Relaxed structures: Zn2In2As2SeS

Shear strain was applied to Zn2In2As2SeS between [100] and [010]. The strain is the decrease of the right angle between them, in hundredths of a radian. Indices refer to the conventional cell of the ordered crystal (Pm). On the hexagonal axes of the simpler crystal in which Se and S aren't told apart, [010] is of the type <11-20>. Only the atoms relaxed in the strained cells.

Zn2In2As2SeS (Pm), relaxed in r2SCAN (VASP):
{"group": "Pm", "cell": {"a": 8.253, "b": 4.154, "c": 11.688, "beta": 90.57}, "sites": [["As", "1a", 0.255, 0, 0.3758], ["As", "1a", 0.7582, 0, 0.8813], ["As", "1b", 0.0089, 0.5, 0.6318], ["As", "1b", 0.5051, 0.5, 0.1264], ["In", "1a", 0.0026, 0, 0.5023], ["In", "1a", 0.4949, 0, 0.9974], ["In", "1b", 0.2451, 0.5, 0.2466], ["In", "1b", 0.7508, 0.5, 0.7519], ["S", "1a", 0.2371, 0, 0.874], ["S", "1b", 0.9935, 0.5, 0.1167], ["Se", "1a", 0.7434, 0, 0.366], ["Se", "1b", 0.4858, 0.5, 0.6224], ["Zn", "1a", 0.0012, 0, 0.0005], ["Zn", "1a", 0.4958, 0, 0.4959], ["Zn", "1b", 0.2418, 0.5, 0.7591], ["Zn", "1b", 0.7552, 0.5, 0.2391]]}

Zn2In2As2SeS (Pm), relaxed in PBEsol (VASP):
{"group": "Pm", "cell": {"a": 8.221, "b": 4.137, "c": 11.624, "beta": 90.5}, "sites": [["As", "1a", 0.256, 0, 0.3762], ["As", "1a", 0.7591, 0, 0.8818], ["As", "1b", 0.0097, 0.5, 0.6318], ["As", "1b", 0.5061, 0.5, 0.1265], ["In", "1a", 0.0014, 0, 0.5015], ["In", "1a", 0.4937, 0, 0.9966], ["In", "1b", 0.2447, 0.5, 0.2462], ["In", "1b", 0.7501, 0.5, 0.7515], ["S", "1a", 0.2357, 0, 0.8737], ["S", "1b", 0.9932, 0.5, 0.1162], ["Se", "1a", 0.7423, 0, 0.3652], ["Se", "1b", 0.4846, 0.5, 0.6223], ["Zn", "1a", 0.0021, 0, 0.0017], ["Zn", "1a", 0.4968, 0, 0.4969], ["Zn", "1b", 0.2423, 0.5, 0.7601], ["Zn", "1b", 0.7568, 0.5, 0.239]]}

Zn2In2As2SeS (Pm), +1.12% shear strain between [100] and [010], relaxed in r2SCAN (VASP):
16
Lattice="-0.0233 -4.1535 0 8.2531 0.0462 -0.0049 -0.1086 -0.0006 11.687" pbc="T T T"
Zn -0.016 -4.152 0.007
S 8.174 -2.032 1.359
As 4.145 -2.055 1.475
Zn 6.196 -2.04 2.792
In 1.985 -2.066 2.879
Se 6.072 -4.118 4.275
As 2.064 0.011 4.39
Zn 4.014 -4.129 5.795
In -0.032 -0.001 5.869
Se 3.929 -2.053 7.272
As -0.005 -2.078 7.383
In 6.104 -2.043 8.783
Zn 1.902 -2.066 8.872
S 1.861 0.009 10.214
As 6.161 0.034 10.295
In 3.976 0.021 11.653

Zn2In2As2SeS (Pm), +1.12% shear strain between [100] and [010], relaxed in PBEsol (VASP):
16
Lattice="-0.0232 -4.1369 0 8.2215 0.046 -0.0001 -0.1014 -0.0006 11.6238" pbc="T T T"
Zn 0.018 0 0.02
S 8.142 -2.025 1.35
As 4.136 -2.044 1.471
Zn 6.187 -2.034 2.778
In 1.974 -2.057 2.862
Se 6.066 0.033 4.244
As 2.043 -4.124 4.373
In -0.04 0 5.83
Zn 4.035 0.023 5.775
Se 3.909 -2.047 7.233
As 0.004 -2.067 7.345
In 6.078 -2.034 8.735
Zn 1.904 -2.058 8.836
As 6.129 -4.101 10.25
S 1.849 0.009 10.156
In 3.957 0.022 11.584

Zn2In2As2SeS (Pm), +2.25% shear strain between [100] and [010], relaxed in r2SCAN (VASP):
16
Lattice="-0.0467 -4.1535 0 8.2531 0.0929 -0.0049 -0.1086 -0.0011 11.687" pbc="T T T"
Zn 0.004 0 0.006
S 8.165 -1.988 1.358
As 4.136 -2.03 1.475
Zn 6.189 -2.007 2.791
In 1.976 -2.052 2.88
Se 6.095 0.068 4.274
As 2.016 -4.129 4.39
Zn 4.036 0.045 5.794
In -0.033 0 5.87
Se 3.917 -2.033 7.272
As -0.017 -2.077 7.383
In 6.092 -2.007 8.782
Zn 1.889 -2.055 8.873
S 1.86 0.019 10.215
As 6.159 0.07 10.294
In 3.928 -4.108 11.655

Zn2In2As2SeS (Pm), +2.25% shear strain between [100] and [010], relaxed in PBEsol (VASP):
16
Lattice="-0.0465 -4.1369 0 8.2215 0.0925 -0.0001 -0.1014 -0.0011 11.6238" pbc="T T T"
Zn 0.018 0 0.021
S 8.13 -1.979 1.35
As 4.125 -2.021 1.471
Zn 6.176 -1.999 2.779
In 1.962 -2.046 2.861
Se 6.066 0.068 4.244
As 2.02 -4.113 4.373
In -0.041 0 5.829
Zn 4.036 0.046 5.776
Se 3.897 -2.024 7.233
As -0.007 -2.067 7.345
In 6.065 -2 8.734
Zn 1.892 -2.046 8.836
S 1.849 0.019 10.155
As 6.106 -4.066 10.25
In 3.956 0.044 11.584

Zn2In2As2SeS (Pm), +3.38% shear strain between [100] and [010], relaxed in r2SCAN (VASP):
16
Lattice="-0.0702 -4.1535 0 8.2531 0.1395 -0.0049 -0.1086 -0.0017 11.687" pbc="T T T"
Zn 0.001 -0.001 0.006
S 8.154 -1.943 1.358
As 4.127 -2.006 1.476
Zn 6.182 -1.973 2.792
In 1.966 -2.04 2.878
Se 6.095 0.101 4.275
As 1.993 -4.117 4.388
Zn 4.033 0.068 5.795
In -0.033 0 5.869
Se 3.903 -2.011 7.273
As -0.027 -2.077 7.383
In 6.08 -1.972 8.78
Zn 1.877 -2.041 8.876
S 1.858 0.03 10.217
As 6.088 -4.049 10.292
In 3.904 -4.084 11.655

Zn2In2As2SeS (Pm), +3.38% shear strain between [100] and [010], relaxed in PBEsol (VASP):
16
Lattice="-0.0699 -4.1369 0 8.2215 0.1389 -0.0001 -0.1014 -0.0017 11.6238" pbc="T T T"
Zn -0.052 -4.136 0.021
S 8.118 -1.934 1.35
As 4.114 -1.998 1.471
Zn 6.165 -1.964 2.779
In 1.95 -2.035 2.86
Se 6.066 0.102 4.244
As 1.998 -4.101 4.373
Zn 3.967 -4.068 5.776
In -0.041 0 5.829
Se 3.885 -2.002 7.233
As -0.018 -2.067 7.345
In 6.053 -1.965 8.734
Zn 1.881 -2.034 8.837
S 1.848 0.029 10.156
As 6.082 -4.032 10.25
In 3.955 0.066 11.583
